Relaxed structures: P-3m1 ZrSe2(0001) on Pnnm OsSb2(010)

3 cells of ZrSe2(0001) on 2 of OsSb2(010), with [01-10] along [001]; the film is strained by +4.5% and −1.9% in the plane and −0.3% along its normal. The learned potential PET-MAD placed the film on the substrate, for up to three pairs of terminations. DFT then relaxed up to 6 Å on each side of the interface, with the rest of the substrate held and the rest of the film rigid, and the same atoms of each slab alone.

The interface (14 Os, 28 Sb, 24 Se and 12 Zr atoms), relaxed in r2SCAN+rVV10:
78
Lattice="-6.4512 0 0 -3.2256 -5.95 0 0 0 60.48" pbc="T T F"
Sb -4.842 -1.802 7.514
Sb -1.617 -1.802 7.514
Os -6.453 -0.086 8.751
Os -3.227 -0.086 8.751
Sb -8.066 -4.049 9.469
Sb -4.84 -4.049 9.469
Sb -6.453 -1.1 11.046
Sb -3.228 -1.1 11.046
Os -8.067 -2.993 11.949
Os -4.841 -2.993 11.949
Sb -6.451 -4.871 12.903
Sb -3.226 -4.871 12.903
Sb -4.838 -1.896 14.358
Sb -1.613 -1.896 14.358
Os -3.226 0 15.306
Os 0 0 15.306
Sb -8.064 -4.054 16.254
Sb -4.838 -4.054 16.254
Sb -6.451 -1.079 17.71
Sb -3.226 -1.079 17.71
Os -4.838 -2.975 18.658
Os -1.613 -2.975 18.658
Sb -6.451 -4.871 19.606
Sb -3.226 -4.871 19.606
Sb -4.838 -1.896 21.061
Sb -1.613 -1.896 21.061
Os -3.226 0 22.009
Os 0 0 22.009
Sb -8.064 -4.054 22.957
Sb -4.838 -4.054 22.957
Sb -6.451 -1.079 24.413
Sb -3.226 -1.079 24.413
Os -4.844 -2.959 25.366
Os -1.62 -2.973 25.388
Sb -6.455 -4.867 26.289
Sb -3.239 -4.864 26.309
Sb -4.84 -1.726 27.684
Sb -1.643 -1.872 27.795
Os -6.439 -5.866 28.672
Os -3.3 -5.902 28.681
Sb -4.855 -3.963 29.384
Sb -8.091 -4.041 29.634
Se -6.707 -1.279 31.397
Se -6.676 -5.922 31.51
Se -3.848 -3.489 31.854
Zr -7.8 -3.567 32.605
Zr -4.726 -5.622 33.318
Zr -4.758 -1.482 33.343
Se -8.888 -5.351 34.606
Se -5.88 -3.57 34.591
Se -2.435 -1.705 34.62
Se -6.747 -5.537 37.687
Se -3.522 -3.554 37.687
Se -6.747 -1.571 37.687
Zr -4.574 -5.536 39.234
Zr -7.799 -3.553 39.234
Zr -4.574 -1.569 39.234
Se -8.852 -5.537 40.781
Se -5.627 -3.553 40.781
Se -2.401 -1.57 40.781
Se -6.747 -5.537 43.863
Se -3.522 -3.554 43.863
Se -6.747 -1.571 43.863
Zr -4.574 -5.536 45.41
Zr -7.799 -3.553 45.41
Zr -4.574 -1.569 45.41
Se -8.852 -5.537 46.956
Se -5.627 -3.553 46.956
Se -2.401 -1.57 46.956
Se -6.661 -5.524 49.966
Se -3.435 -3.541 49.966
Se -6.66 -1.557 49.966
Zr -4.487 -5.534 51.503
Zr -7.712 -3.55 51.503
Zr -4.487 -1.567 51.503
Se -8.753 -5.527 53.044
Se -5.528 -3.544 53.044
Se -2.302 -1.561 53.044

The strained slab of P-3m1 ZrSe2(0001) alone (24 Se and 12 Zr atoms), relaxed in r2SCAN+rVV10:
36
Lattice="-6.4512 0 0 -3.2256 -5.95 0 0 0 34.56" pbc="T T F"
Se -6.954 -5.593 6.554
Se -3.729 -3.611 6.554
Se -6.955 -1.625 6.554
Zr -4.766 -5.599 8.095
Zr -7.991 -3.615 8.093
Zr -4.765 -1.633 8.093
Se -9.039 -5.593 9.631
Se -5.814 -3.61 9.63
Se -2.589 -1.626 9.631
Se -6.841 -5.596 12.649
Se -3.615 -3.613 12.649
Se -6.841 -1.629 12.649
Zr -4.667 -5.595 14.196
Zr -7.893 -3.611 14.196
Zr -4.667 -1.628 14.196
Se -8.946 -5.596 15.743
Se -5.72 -3.612 15.743
Se -2.495 -1.629 15.743
Se -6.841 -5.596 18.825
Se -3.615 -3.613 18.825
Se -6.841 -1.629 18.825
Zr -4.667 -5.595 20.372
Zr -7.893 -3.611 20.372
Zr -4.667 -1.628 20.372
Se -8.946 -5.596 21.919
Se -5.72 -3.612 21.919
Se -2.495 -1.629 21.919
Se -6.754 -5.583 24.928
Se -3.529 -3.599 24.928
Se -6.754 -1.616 24.928
Zr -4.58 -5.593 26.465
Zr -7.806 -3.609 26.465
Zr -4.58 -1.626 26.465
Se -8.847 -5.586 28.006
Se -5.621 -3.603 28.006
Se -2.396 -1.62 28.006
